Relaxed structures from a DFT study of the gas-phase abstraction Ru(CH2CHCHCH2)(PhEt) + OH → Ru(cyclo[C(CH2CH2)CHCHCHCHCH])(CH2CHCHCH2) + H2O; PhEt: ethylbenzene

They can include metastable forms and fragments. Learned potentials proposed many of the starting structures.

The reactants' complex (12 C, 17 H, 1 O and 1 Ru atoms, doublet), relaxed in ωB97X-D3(BJ):
31
pbc="F F F"
Ru -0.213 1.255 -0.261
C 0.519 2.73 -1.551
H 0.448 2.589 -2.637
H 0.133 3.701 -1.216
C 1.64 2.132 -0.891
H 2.401 1.567 -1.437
C 1.577 2.012 0.524
H 2.296 1.362 1.034
C 0.436 2.556 1.216
H 0.324 2.281 2.271
H 0.102 3.577 0.99
C 0.093 -1.445 2.521
H 0.337 -1.864 3.51
H -0.93 -1.039 2.546
H 0.77 -0.598 2.327
C 0.224 -2.508 1.423
H -0.418 -3.371 1.663
H 1.26 -2.883 1.386
C -0.167 -1.96 0.07
C 0.75 -1.204 -0.681
H 1.784 -1.113 -0.335
C 0.371 -0.619 -1.905
H 1.115 -0.118 -2.528
C -0.95 -0.752 -2.358
H -1.255 -0.286 -3.299
C -1.858 -1.515 -1.62
H -2.888 -1.62 -1.968
C -1.466 -2.119 -0.426
H -2.193 -2.694 0.153
O -1.94 0.674 0.407
H -2.302 1.27 1.072
